Relaxed structures from a DFT study of one NH3 molecule in amorphous SiO2

They can include metastable forms, forms that only their symmetry keeps from distorting, and reference structures, such as a clean host or a free molecule. Many lattices were held, and may come from another functional. Learned potentials proposed many of the starting structures, and made any amorphous part.

A cell of the film with one added NH3 (3 H, 1 N, 72 O and 36 Si atoms), relaxed in r2SCAN+rVV10:
112
Lattice="11.3752 -0.1831 0.0838 -0.1831 11.777 0.3769 0.0838 0.3769 11.9592" pbc="T T T"
O 2.376 0.197 0.127
Si 6.591 1.842 0.282
Si 2.929 10.527 0.41
Si 1.812 1.621 0.656
O 10.915 10.757 0.662
O 5.298 1.613 1.233
O 7.723 2.533 1.19
Si 3.945 5.599 1.341
O 0.369 1.69 1.385
O 4.518 4.11 1.563
O 2.816 2.166 1.797
Si 9.656 5.683 1.792
O 3.447 10.11 1.867
O 2.509 5.804 2.041
O 5.065 6.572 1.961
O 9.069 9.707 2.041
Si 4.335 2.6 2.09
O 11.238 5.583 2.141
Si 10.577 10.27 2.172
O 9.075 7.057 2.354
O 8.879 4.45 2.489
O 6.819 8.442 2.467
Si 8.332 2.941 2.619
O 0.197 9.279 2.588
Si 8.407 8.441 2.762
Si 10.978 1.26 2.865
O 9.516 1.896 2.884
Si 1.196 5.881 2.964
Si 5.639 7.528 3.094
O 10.674 11.424 3.315
Si 3.692 9.843 3.415
O 4.665 2.545 3.68
O 4.456 8.445 3.67
O 7.26 2.818 3.83
O 1.228 7.249 3.84
O 0.382 2.123 4.033
O 1.267 4.639 4.011
Si 0.923 8.84 3.973
O 4.616 11.038 3.988
O 2.276 9.705 4.176
O 6.224 6.661 4.326
O 8.727 8.613 4.328
Si 5.94 2.386 4.677
Si 0.378 3.55 4.805
O 7.082 10.501 5.011
O 10.25 3.956 5.065
O 5.991 0.876 5.248
O 8.544 5.996 5.334
O 0.011 9.131 5.252
Si 5.602 11.097 5.272
Si 8.049 9.353 5.585
Si 7.104 6.669 5.677
O 5.811 3.305 6.012
H 2.75 6.288 6.002
Si 9.379 4.837 6.102
O 1.006 3.334 6.279
O 7.235 8.149 6.328
O 4.991 10.123 6.401
O 9.218 9.949 6.509
Si 10.743 9.432 6.729
O 8.278 3.879 6.809
O 6.362 5.731 6.772
H 4.207 6.037 6.76
N 3.191 6.024 6.885
Si 6.7 4.157 7.065
H 2.907 5.062 7.08
O 2.773 11.128 7.143
O 10.339 5.529 7.185
O 2.98 8.507 7.329
O 0.165 10.855 7.276
Si 3.784 9.906 7.444
Si 0.687 2.571 7.658
O 10.711 8.157 7.706
O 1.605 1.264 7.788
O 10.499 1.898 7.883
Si 1.464 11.441 8.035
O 1.149 6.502 8.148
Si 10.951 6.642 8.198
Si 2.598 7.269 8.374
O 6.392 3.909 8.618
O 1.002 3.566 8.896
O 4.404 9.992 8.912
O 3.926 6.689 9.166
Si 10.03 1.25 9.3
O 8.449 0.935 9.409
O 1.678 10.75 9.474
O 10.146 6.532 9.596
O 1.979 8.158 9.71
O 10.648 11.647 9.964
Si 6.833 4.451 10.091
O 8.451 4.63 10.227
O 6.525 10.707 10.164
Si 5.109 9.958 10.338
Si 0.438 3.437 10.42
O 6.117 5.877 10.392
Si 1.358 9.445 10.393
O 10.556 2.216 10.494
Si 4.806 6.846 10.505
Si 9.765 5.46 10.734
O 5.26 8.395 10.777
O 11.112 9.242 10.771
Si 7.605 11.655 10.86
O 11.129 4.615 10.998
O 6.323 3.272 11.072
Si 10.372 10.622 11.197
O 1.688 2.982 11.341
O 8.762 10.626 11.356
O 4.295 10.889 11.386
O 7.162 0.784 11.673
O 3.901 6.32 11.741
O 2.024 9.742 11.845
O 9.446 6.117 12.166

A cell of the film with one added NH3 (3 H, 1 N, 72 O and 36 Si atoms), relaxed in r2SCAN+rVV10:
112
Lattice="11.3752 -0.1831 0.0838 -0.1831 11.777 0.3769 0.0838 0.3769 11.9592" pbc="T T T"
Si 6.598 1.839 0.234
O 2.55 0.182 0.365
Si 2.999 10.499 0.502
O 10.786 11.006 0.658
Si 1.76 1.445 1.021
O 5.258 1.686 1.127
O 7.804 2.164 1.241
Si 3.892 5.625 1.294
O 4.591 4.199 1.548
Si 9.648 5.604 1.748
O 2.831 2.333 1.847
O 9.199 9.477 1.798
O 4.902 6.702 1.92
O 3.558 9.876 1.874
O 2.43 5.735 1.952
O 0.66 1.03 2.091
Si 4.375 2.684 2.052
O 11.189 5.278 2.129
O 8.631 4.449 2.243
Si 10.49 10.404 2.154
O 6.927 8.258 2.331
Si 8.433 2.876 2.537
O 9.245 6.944 2.502
O 0.328 9.625 2.566
O 9.884 2.248 2.727
Si 8.503 8.339 2.669
Si 1.139 5.809 2.914
Si 5.716 7.46 3.052
Si 10.857 1.113 3.363
Si 3.79 9.743 3.448
O 10.054 11.366 3.387
O 4.833 2.599 3.61
O 1.036 7.287 3.575
O 7.465 2.647 3.843
O 4.727 8.479 3.802
Si 0.931 8.875 3.868
O 4.598 11.038 4
O 1.326 4.702 4.091
O 6.31 6.476 4.194
O 8.742 8.706 4.214
O 2.382 9.52 4.195
O 0.515 2.131 4.316
Si 6.06 2.37 4.637
H 8.831 0.402 4.787
Si 0.49 3.614 4.945
N 9.695 0.904 5.005
O 7.091 10.54 5.045
O 10.321 3.979 5.101
O 5.995 0.872 5.245
O 0.029 9.15 5.172
O 8.608 6.019 5.344
Si 5.585 11.097 5.284
H 9.443 1.811 5.403
Si 8.029 9.313 5.505
Si 7.104 6.596 5.598
H 10.163 0.381 5.749
O 5.952 3.281 5.972
Si 9.445 4.87 6.117
O 7.151 8.116 6.156
O 4.972 10.143 6.435
O 1.028 3.547 6.485
O 9.197 9.801 6.502
Si 10.764 9.397 6.662
O 8.363 3.893 6.829
O 6.417 5.705 6.753
Si 6.769 4.148 7.061
O 2.667 11.054 7.059
O 10.409 5.565 7.197
O 0.06 10.927 7.173
O 2.967 8.45 7.352
Si 3.725 9.894 7.418
O 1.588 1.282 7.673
O 10.914 8.169 7.686
Si 0.716 2.627 7.766
O 10.499 1.983 7.876
Si 1.383 11.464 7.949
O 1.333 6.476 8.054
Si 11.115 6.638 8.163
O 6.476 3.883 8.62
Si 2.514 7.458 8.572
O 4.224 10.025 8.931
O 3.839 6.712 9.115
O 8.34 0.916 9.18
Si 9.906 1.316 9.236
O 1.002 3.349 9.19
O 1.556 10.781 9.4
O 10.415 6.561 9.612
O 1.817 8.233 9.823
O 6.457 10.681 9.995
O 10.588 11.762 9.955
Si 6.905 4.533 10.053
O 8.503 4.84 10.13
O 6.094 5.919 10.277
Si 5.05 9.96 10.295
Si 4.774 6.84 10.441
Si 1.241 9.592 10.45
O 10.215 2.283 10.5
Si 0.233 3.292 10.637
Si 9.844 5.55 10.729
O 5.206 8.392 10.699
Si 7.49 11.691 10.68
O 11.017 9.388 10.854
O 11.078 4.57 11.112
O 6.5 3.437 11.156
Si 10.267 10.783 11.224
O 8.655 10.744 11.287
O 6.978 0.826 11.433
O 4.319 10.864 11.417
O 3.877 6.307 11.676
O 1.202 2.693 11.763
O 1.979 9.866 11.854
O 9.503 6.273 12.127

A cell of the film with one added NH3 (3 H, 1 N, 72 O and 36 Si atoms), relaxed in r2SCAN+rVV10:
112
Lattice="11.3752 -0.1831 0.0838 -0.1831 11.777 0.3769 0.0838 0.3769 11.9592" pbc="T T T"
O 2.437 0.164 0.238
Si 6.575 1.891 0.232
Si 2.968 10.494 0.472
Si 1.819 1.588 0.704
O 10.878 10.813 0.695
O 5.284 1.66 1.186
O 7.745 2.464 1.162
Si 3.93 5.63 1.302
O 0.39 1.628 1.443
O 4.532 4.159 1.567
Si 9.635 5.727 1.734
O 2.819 2.222 1.799
O 5.015 6.645 1.918
O 3.523 9.99 1.884
O 2.474 5.817 1.96
O 9.05 9.68 2.01
Si 4.342 2.643 2.074
O 11.213 5.641 2.081
Si 10.541 10.274 2.191
O 8.869 4.451 2.361
O 9.006 7.04 2.379
O 6.783 8.466 2.518
Si 8.347 2.945 2.571
O 0.181 9.297 2.599
Si 8.378 8.444 2.774
Si 10.966 1.231 2.907
O 9.531 1.922 2.883
Si 1.171 5.876 2.913
Si 5.625 7.502 3.114
O 10.592 11.402 3.36
Si 3.713 9.781 3.453
O 4.687 2.562 3.66
O 7.276 2.842 3.791
O 1.21 7.237 3.799
O 4.464 8.391 3.778
O 1.223 4.593 3.904
Si 0.915 8.821 3.97
O 4.643 10.992 3.988
O 0.374 2.075 4.072
O 2.274 9.688 4.172
O 6.252 6.559 4.267
O 8.742 8.645 4.328
Si 5.971 2.386 4.642
Si 0.355 3.539 4.78
O 10.221 3.96 4.974
O 7.107 10.508 5.096
O 5.993 0.875 5.209
O 0.021 9.109 5.267
Si 5.611 11.086 5.282
O 8.565 6.012 5.356
Si 8.045 9.309 5.612
Si 7.084 6.62 5.652
O 5.851 3.265 6.008
Si 9.418 4.829 6.067
O 0.957 3.378 6.249
O 7.157 8.115 6.271
O 4.948 10.147 6.416
O 9.211 9.787 6.606
O 8.327 3.883 6.809
O 6.375 5.691 6.765
Si 10.769 9.363 6.767
H 3.492 3.018 7.013
Si 6.742 4.135 7.051
O 10.461 5.5 7.096
O 2.692 11.109 7.153
O 0.115 10.836 7.312
O 2.96 8.491 7.406
Si 3.741 9.928 7.45
Si 0.96 2.721 7.737
H 2.931 4.394 7.733
O 10.883 8.084 7.748
N 2.922 3.374 7.782
O 1.615 1.234 7.933
O 10.687 1.965 7.902
O 1.376 6.45 8.007
Si 11.13 6.533 8.133
Si 1.399 11.435 8.085
O 6.435 3.86 8.605
Si 2.524 7.445 8.581
H 3.382 3.109 8.654
O 4.337 10.04 8.925
O 0.822 3.727 9.043
O 3.865 6.697 9.108
Si 10.091 1.272 9.22
O 8.492 0.928 9.257
O 1.647 10.675 9.491
O 10.435 6.35 9.578
O 1.824 8.12 9.88
Si 6.865 4.496 10.046
O 10.663 11.645 9.965
O 6.512 10.737 10.085
O 8.472 4.712 10.193
O 6.126 5.927 10.246
Si 5.109 9.985 10.316
Si 4.811 6.853 10.434
O 10.469 2.156 10.543
Si 0.326 3.393 10.542
Si 1.261 9.483 10.507
O 5.243 8.404 10.7
Si 7.594 11.727 10.74
Si 9.812 5.456 10.766
O 11.031 9.274 10.873
O 6.316 3.405 11.097
Si 10.318 10.695 11.233
O 1.642 2.878 11.348
O 11.018 4.502 11.295
O 8.711 10.722 11.358
O 4.303 10.867 11.409
O 7.089 0.878 11.498
O 3.935 6.305 11.68
O 1.998 9.761 11.914
O 9.431 6.273 12.103

A cell of the film with one added NH3 (3 H, 1 N, 72 O and 36 Si atoms), relaxed in r2SCAN+rVV10:
112
Lattice="11.3752 -0.1831 0.0838 -0.1831 11.777 0.3769 0.0838 0.3769 11.9592" pbc="T T T"
Si 6.556 1.877 0.248
O 2.444 0.173 0.276
Si 2.953 10.489 0.503
Si 1.816 1.608 0.692
O 10.889 10.858 0.668
O 5.259 1.679 1.198
O 7.743 2.433 1.172
Si 3.946 5.629 1.318
O 0.381 1.678 1.425
O 4.568 4.179 1.64
O 2.802 2.285 1.775
Si 9.664 5.668 1.767
O 5.019 6.673 1.899
O 3.492 9.981 1.92
O 2.49 5.828 1.976
O 9.122 9.659 1.987
Si 4.329 2.656 2.1
O 11.233 5.489 2.12
Si 10.591 10.299 2.168
O 8.811 4.45 2.398
O 9.13 7.035 2.389
O 6.861 8.421 2.437
Si 8.319 2.928 2.589
O 0.269 9.355 2.569
Si 8.445 8.425 2.747
Si 10.974 1.26 2.896
O 9.537 1.945 2.909
Si 1.195 5.847 2.932
Si 5.688 7.506 3.079
O 10.614 11.43 3.336
Si 3.737 9.771 3.479
O 4.653 2.525 3.685
O 7.242 2.798 3.795
O 1.156 7.227 3.781
O 4.57 8.423 3.776
O 1.32 4.595 3.96
Si 0.932 8.82 3.955
O 4.614 11.013 4.027
O 0.402 2.088 4.063
O 6.325 6.561 4.227
O 2.319 9.611 4.227
O 8.748 8.663 4.305
Si 5.938 2.373 4.67
Si 0.418 3.543 4.787
O 10.293 3.978 4.994
O 7.09 10.519 5.067
O 0.002 9.143 5.216
O 5.969 0.871 5.265
Si 5.599 11.088 5.312
O 8.624 6.038 5.353
Si 7.129 6.632 5.629
Si 8.045 9.334 5.583
O 5.851 3.277 6.013
Si 9.443 4.836 6.066
O 7.184 8.127 6.249
O 0.999 3.33 6.277
O 4.974 10.124 6.449
O 9.211 9.843 6.564
O 6.417 5.706 6.739
Si 10.758 9.378 6.723
O 8.335 3.874 6.755
Si 6.755 4.147 7.032
O 10.457 5.46 7.152
O 2.733 11.095 7.184
O 0.137 10.819 7.294
O 2.944 8.465 7.379
Si 3.758 9.883 7.469
Si 0.66 2.577 7.648
O 10.841 8.083 7.676
O 1.561 1.253 7.795
O 10.467 1.899 7.845
H 4.44 1.432 7.929
O 1.335 6.466 8.059
Si 11.101 6.561 8.14
Si 1.415 11.43 8.058
O 6.496 3.887 8.597
Si 2.517 7.443 8.586
N 4.658 1.368 8.924
O 0.936 3.556 8.909
O 4.308 9.919 8.962
O 3.856 6.715 9.133
Si 9.959 1.261 9.25
H 5.126 2.243 9.156
O 8.377 0.94 9.325
H 3.759 1.389 9.405
O 1.619 10.765 9.518
O 10.362 6.453 9.573
O 1.822 8.186 9.857
O 10.584 11.666 9.949
Si 6.893 4.498 10.053
O 6.506 10.644 10.132
O 8.502 4.705 10.204
O 6.131 5.914 10.265
Si 0.389 3.375 10.432
Si 5.081 9.941 10.353
O 10.456 2.22 10.465
Si 4.803 6.828 10.457
Si 1.251 9.532 10.503
Si 9.847 5.466 10.738
O 5.227 8.368 10.775
Si 7.514 11.692 10.793
O 11.016 9.306 10.854
O 6.35 3.379 11.084
O 11.142 4.549 11.1
Si 10.288 10.712 11.234
O 1.648 2.84 11.296
O 8.689 10.739 11.395
O 4.287 10.824 11.449
O 7.025 0.827 11.567
O 3.93 6.243 11.69
O 1.96 9.787 11.926
O 9.497 6.188 12.132

A cell of the film with one added NH3 (3 H, 1 N, 72 O and 36 Si atoms), relaxed in r2SCAN+rVV10:
112
Lattice="11.3752 -0.1831 0.0838 -0.1831 11.777 0.3769 0.0838 0.3769 11.9592" pbc="T T T"
O 2.437 0.207 0.271
Si 6.554 1.87 0.327
Si 2.912 10.512 0.488
Si 1.841 1.627 0.771
O 10.788 10.831 0.758
O 7.82 2.388 1.166
O 5.307 1.697 1.341
Si 3.887 5.636 1.343
O 0.406 1.639 1.502
O 4.487 4.176 1.644
Si 9.605 5.732 1.771
O 2.825 2.22 1.898
O 4.989 6.657 1.918
O 3.435 9.952 1.89
O 2.433 5.851 2.011
O 8.956 9.748 2.118
Si 4.337 2.674 2.204
O 11.165 5.573 2.179
Si 10.457 10.326 2.267
O 8.754 4.497 2.374
O 9.015 7.095 2.355
Si 8.322 2.958 2.585
O 6.739 8.443 2.607
O 0.096 9.343 2.654
Si 8.337 8.451 2.83
O 9.585 2.051 2.949
Si 10.98 1.29 2.967
Si 1.142 5.891 2.977
Si 5.559 7.478 3.157
O 10.528 11.469 3.426
Si 3.643 9.749 3.457
O 7.211 2.798 3.742
O 4.664 2.622 3.786
O 1.129 7.268 3.832
O 4.365 8.346 3.787
O 1.251 4.636 4.007
Si 0.845 8.851 4.009
O 4.61 10.935 3.964
O 0.398 2.109 4.149
O 2.212 9.702 4.199
O 6.135 6.522 4.323
O 8.716 8.608 4.386
Si 5.987 2.344 4.718
Si 0.382 3.575 4.858
H 8.789 0.599 4.997
O 10.239 3.973 5.064
O 7.042 10.466 5.125
O 5.836 0.819 5.226
O 8.472 5.967 5.304
O -0.043 9.147 5.308
Si 5.534 11.04 5.288
Si 7.002 6.57 5.684
Si 7.98 9.267 5.653
N 8.568 1.188 5.798
H 9.382 1.763 5.991
O 5.98 3.211 6.08
Si 9.402 4.901 6.09
O 7.103 8.067 6.303
O 0.95 3.384 6.359
O 4.878 10.075 6.407
H 8.486 0.555 6.594
O 9.13 9.776 6.658
O 6.352 5.653 6.834
Si 10.711 9.432 6.798
O 8.399 3.987 6.97
O 10.449 5.692 7.02
Si 6.783 4.112 7.141
O 2.638 11.065 7.142
O 0.024 10.957 7.279
O 2.907 8.451 7.437
Si 3.686 9.884 7.461
Si 0.68 2.61 7.737
O 1.576 1.277 7.833
O 10.916 8.215 7.836
O 10.488 1.94 7.986
Si 1.357 11.458 8.043
O 1.293 6.462 8.114
Si 11.076 6.638 8.159
Si 2.484 7.427 8.637
O 6.466 3.824 8.688
O 4.283 10.03 8.936
O 0.984 3.57 9.004
O 3.826 6.69 9.159
O 8.395 0.983 9.447
Si 9.984 1.296 9.389
O 10.267 6.428 9.538
O 1.538 10.717 9.466
O 1.808 8.168 9.92
Si 6.849 4.467 10.129
O 6.452 10.726 10.12
O 10.566 11.674 10.061
O 8.461 4.678 10.291
O 6.094 5.896 10.316
Si 5.048 9.961 10.333
Si 0.423 3.429 10.528
Si 4.774 6.825 10.477
Si 1.193 9.526 10.503
O 10.513 2.239 10.597
O 5.205 8.385 10.723
Si 9.805 5.479 10.756
O 10.964 9.288 10.894
Si 7.492 11.698 10.858
O 11.132 4.611 11.126
O 6.304 3.377 11.185
Si 10.238 10.683 11.307
O 1.672 2.952 11.437
O 8.629 10.687 11.43
O 4.243 10.844 11.424
O 6.966 0.806 11.628
O 3.883 6.29 11.719
O 1.895 9.842 11.915
O 9.485 6.251 12.13

A cell of the film with one added NH3 (3 H, 1 N, 72 O and 36 Si atoms), relaxed in r2SCAN+rVV10:
112
Lattice="11.3752 -0.1831 0.0838 -0.1831 11.777 0.3769 0.0838 0.3769 11.9592" pbc="T T T"
Si 6.635 1.851 0.201
O 2.417 0.117 0.26
Si 2.975 10.468 0.456
Si 1.816 1.573 0.632
O 10.936 10.773 0.676
O 5.309 1.677 1.11
O 7.842 2.402 1.094
Si 3.958 5.66 1.299
O 0.379 1.666 1.363
O 4.557 4.174 1.468
O 2.818 2.26 1.68
Si 9.759 5.702 1.746
O 5.111 6.641 1.84
O 3.561 9.933 1.844
Si 4.342 2.66 1.962
O 9.152 9.648 2.02
O -0.057 5.75 2.071
O 2.574 5.866 2.086
Si 10.634 10.259 2.19
O 8.946 4.417 2.287
O 9.137 7.014 2.401
Si 8.394 2.923 2.509
O 6.89 8.427 2.471
O 0.304 9.306 2.582
Si 8.474 8.408 2.776
Si 11.013 1.249 2.859
O 9.561 1.901 2.904
Si 1.255 5.881 3.007
Si 5.729 7.459 3.063
O 10.69 11.415 3.325
Si 3.801 9.735 3.409
O 4.64 2.535 3.541
O 7.253 2.848 3.648
O 4.572 8.357 3.731
O 1.215 7.245 3.884
O 4.731 10.965 3.899
O 0.459 2.096 4
O 1.344 4.61 4.009
Si 0.991 8.844 3.983
O 6.353 6.494 4.188
O 2.385 9.651 4.178
O 8.802 8.644 4.328
Si 5.932 2.448 4.507
Si 0.434 3.523 4.777
O 10.302 3.926 4.985
O 6.028 0.917 5.087
O 7.153 10.507 5.11
O 0.067 9.239 5.228
Si 5.659 11.109 5.213
O 8.656 5.996 5.326
Si 7.13 6.52 5.617
Si 8.051 9.259 5.605
O 5.795 3.423 5.765
Si 9.447 4.791 6.06
O 7.154 8.05 6.202
O 1.007 3.255 6.262
O 4.968 10.218 6.371
O 9.204 9.74 6.622
O 6.468 5.57 6.695
Si 10.777 9.366 6.74
O 8.373 3.814 6.766
H 6.968 1.366 6.853
Si 6.743 3.939 7.048
O 10.504 5.427 7.112
O 2.675 11.043 7.117
O 0.083 10.836 7.348
O 3.075 8.437 7.367
Si 3.782 9.908 7.405
N 6.689 2.013 7.591
Si 0.681 2.533 7.646
O 10.951 8.048 7.644
O 1.605 1.227 7.842
H 5.726 1.772 7.835
O 10.502 1.804 7.862
O 1.427 6.425 7.978
Si 11.187 6.513 8.086
Si 1.413 11.403 8.06
H 7.273 1.824 8.406
Si 2.606 7.389 8.535
O 6.438 4.185 8.645
O 0.912 3.559 8.879
O 4.379 10.083 8.878
O 3.933 6.66 9.115
Si 10.05 1.184 9.289
O 8.47 0.841 9.388
O 10.48 6.414 9.535
O 1.663 10.697 9.492
O 1.898 8.127 9.801
O 10.656 11.593 10.002
Si 6.908 4.59 10.108
O 6.528 10.662 10.124
O 8.523 4.8 10.261
Si 5.08 9.979 10.304
Si 0.409 3.366 10.415
O 10.497 2.182 10.477
O 6.132 5.956 10.53
Si 4.784 6.85 10.495
Si 1.313 9.454 10.467
Si 9.915 5.502 10.735
O 5.175 8.418 10.72
O 11.082 9.211 10.844
Si 7.597 11.594 10.857
O 6.454 3.316 11.009
O 11.16 4.52 11.117
O 1.681 2.806 11.235
Si 10.354 10.602 11.253
O 8.745 10.591 11.397
O 4.285 10.909 11.363
O 7.102 0.759 11.592
O 3.812 6.372 11.699
O 2.034 9.717 11.882
O 9.653 6.294 12.111

A cell of the film with one added NH3 (3 H, 1 N, 72 O and 36 Si atoms), relaxed in r2SCAN+rVV10:
112
Lattice="11.7281 0.0129 -0.0083 0.0129 11.4017 0.174 -0.0083 0.174 11.5722" pbc="T T T"
Si 11.486 8.795 0.185
Si 3.363 1.852 0.281
Si 2.367 10.321 0.279
O 2.46 0.524 0.356
O 3.588 5.313 0.438
Si 5.194 5.4 0.513
O 0.807 9.959 0.524
O 8.866 6.469 0.751
O 7.837 11.164 0.945
O 11.322 3.296 1.061
O 3.252 9.468 1.351
O 10.922 8.014 1.5
O 5.896 9.399 1.547
O 3.92 2.46 1.689
Si 9.425 7.481 1.884
Si 7.38 9.952 1.921
O 8.421 8.736 2.008
O 5.446 5.646 2.106
Si 4.516 9.832 2.288
O 4.463 11.419 2.467
Si 0.093 3.645 2.555
O 1.634 3.198 2.735
Si 4.59 1.507 2.814
O 11.716 5.242 2.943
O 6.174 1.755 3.035
O 9.522 6.644 3.271
O 8.775 1.32 3.405
O 7.23 10.633 3.387
O 10.86 2.836 3.536
Si 4.908 5.547 3.643
Si 7.293 0.76 3.697
O 3.799 4.386 3.825
O 4.475 9.275 3.791
Si 2.721 3.181 3.948
Si 10.827 6.039 4.039
O 3.638 1.829 4.085
Si 9.457 2.547 4.222
O 8.339 3.737 4.175
O 4.19 6.828 4.335
O 6.257 5.364 4.519
O 11.485 7.309 4.814
Si 4.107 8.299 5.003
Si 7.323 4.417 5.245
O 10.484 4.98 5.234
O 6.999 0.753 5.279
O 1.793 3.214 5.266
O 2.631 8.678 5.552
O 9.719 2.152 5.764
O 6.425 3.274 5.964
O 9.584 8.813 6.004
Si 10.913 7.896 6.227
O 5.116 8.407 6.284
O 8.176 5.223 6.373
Si 6.621 1.756 6.478
H 4.473 5.955 6.512
Si 9.777 5.259 6.685
Si 1.958 3.611 6.811
O 2.007 5.213 6.857
O 0.388 8.684 6.946
O 9.366 11.153 6.883
Si 1.997 8.808 7.049
O 5.249 1.238 7.103
Si 9.323 1.297 7.081
Si 8.821 9.675 7.141
O 10.323 6.696 7.152
O 7.199 9.63 7.166
O 3.357 3.031 7.374
N 4.372 5.766 7.51
O 7.831 1.725 7.553
Si 5.801 8.963 7.648
O 0.793 3.012 7.737
H 4.612 4.786 7.662
O 10.14 4.19 7.825
O 2.347 10.228 7.753
H 5.07 6.333 7.998
O 2.729 7.681 7.95
O 10.381 1.619 8.244
Si 4.314 2.019 8.159
Si 2.495 6.068 8.183
Si 11.1 3.052 8.464
O 4.855 9.989 8.479
O 9.3 9.169 8.61
O 6.123 7.726 8.691
O 0.909 6.242 8.783
O 3.476 0.84 8.87
Si 3.412 10.621 8.915
O 5.293 2.95 9.09
O 3.063 5.235 9.496
O 7.889 6.175 9.943
O 8.463 11.239 10.046
O 11.259 3.247 10.052
Si 6.825 7.393 10.134
Si 8.876 9.666 10.084
Si 0.32 6.464 10.238
O 10.464 6.224 10.265
O 2.903 10.116 10.368
Si 5.833 2.769 10.625
O 7.614 8.752 10.594
O 7.265 2.053 10.718
O 0.551 7.975 10.773
Si 2.542 4.827 10.969
Si 9.094 5.794 10.965
Si 8.302 0.881 11.116
O 2.562 3.208 11.095
O 10.14 9.55 11.063
O 4.782 1.662 11.176
O 5.753 6.85 11.23
O 9.145 4.218 11.308
O 1.083 5.446 11.265
Si 10.351 3.125 11.391
O 5.813 4.191 11.437
O 9.683 1.647 11.499

A cell of the film with one added NH3 (3 H, 1 N, 72 O and 36 Si atoms), relaxed in r2SCAN+rVV10:
112
Lattice="11.7281 0.0129 -0.0083 0.0129 11.4017 0.174 -0.0083 0.174 11.5722" pbc="T T T"
Si 3.387 1.83 0.231
Si 11.462 8.774 0.215
O 2.45 0.526 0.267
Si 2.347 10.313 0.264
O 3.628 5.281 0.401
Si 5.234 5.38 0.512
O 0.781 9.949 0.512
O 8.779 6.442 0.838
O 7.819 11.141 0.942
O 11.355 3.282 1.032
O 3.246 9.452 1.311
O 10.867 8.016 1.532
O 5.859 9.388 1.578
O 3.841 2.452 1.667
Si 9.365 7.488 1.928
Si 7.331 9.96 1.941
O 8.38 8.75 2.045
O 5.471 5.627 2.097
Si 4.465 9.841 2.296
O 4.452 11.431 2.427
Si 0.073 3.672 2.534
Si 4.516 1.51 2.804
O 1.607 3.252 2.775
O 11.657 5.273 2.897
O 6.094 1.785 3.065
H 0.566 11.363 3.198
O 8.714 1.374 3.328
O 9.482 6.676 3.328
O 7.184 10.672 3.391
O 10.826 2.854 3.49
N 1.398 10.864 3.513
Si 4.918 5.553 3.63
Si 7.246 0.803 3.686
H 1.103 9.915 3.746
O 3.831 4.373 3.801
O 4.42 9.318 3.813
Si 2.71 3.223 3.966
Si 10.81 6.057 4.036
O 3.561 1.828 4.08
Si 9.424 2.561 4.179
O 8.333 3.769 4.185
O 4.163 6.847 4.229
H 1.695 11.3 4.386
O 6.258 5.402 4.517
O 11.497 7.325 4.803
Si 4.098 8.269 4.982
O 10.502 4.991 5.233
O 7.047 0.801 5.282
O 1.825 3.336 5.313
Si 7.309 4.452 5.251
O 2.615 8.62 5.552
O 9.743 2.109 5.692
O 6.434 3.301 5.975
O 9.591 8.835 5.979
Si 10.91 7.915 6.211
O 5.095 8.354 6.264
O 8.175 5.268 6.36
Si 6.672 1.794 6.493
Si 9.768 5.279 6.669
Si 2.067 3.684 6.859
O 2.251 5.297 6.926
O 9.348 11.147 6.907
Si 9.373 1.303 7.043
O 0.392 8.681 6.95
Si 2.002 8.809 7.04
O 5.327 1.234 7.139
O 10.326 6.713 7.135
O 7.184 9.575 7.143
Si 8.8 9.664 7.13
O 3.399 2.987 7.393
O 7.907 1.787 7.544
Si 5.796 8.872 7.633
O 2.38 10.223 7.727
O 0.848 3.221 7.8
O 10.118 4.199 7.803
O 2.69 7.662 7.986
O 10.501 1.634 8.142
Si 4.376 2.007 8.185
Si 2.226 6.151 8.29
Si 11.117 3.099 8.444
O 4.857 9.905 8.479
O 9.296 9.141 8.588
O 6.131 7.638 8.653
O 0.701 6.223 8.824
O 3.547 0.803 8.881
Si 3.44 10.589 8.914
O 5.323 2.935 9.134
O 3.074 5.372 9.433
O 11.188 3.263 10.04
O 7.883 6.112 9.984
O 8.481 11.204 10.048
Si 6.812 7.34 10.098
Si 8.866 9.622 10.066
O 2.862 10.085 10.342
O 10.422 6.167 10.439
Si 0.256 6.407 10.359
O 7.606 8.704 10.56
O 7.314 2.034 10.713
Si 5.879 2.746 10.653
Si 2.616 4.816 10.903
O 0.555 7.905 10.867
O 2.676 3.196 10.95
O 10.133 9.487 11.04
Si 8.319 0.843 11.12
Si 9.019 5.739 11.074
O 4.846 1.63 11.224
O 1.134 5.365 11.236
O 5.756 6.833 11.225
Si 10.332 3.095 11.407
O 9.099 4.164 11.416
O 9.71 1.596 11.511
O 5.866 4.165 11.468
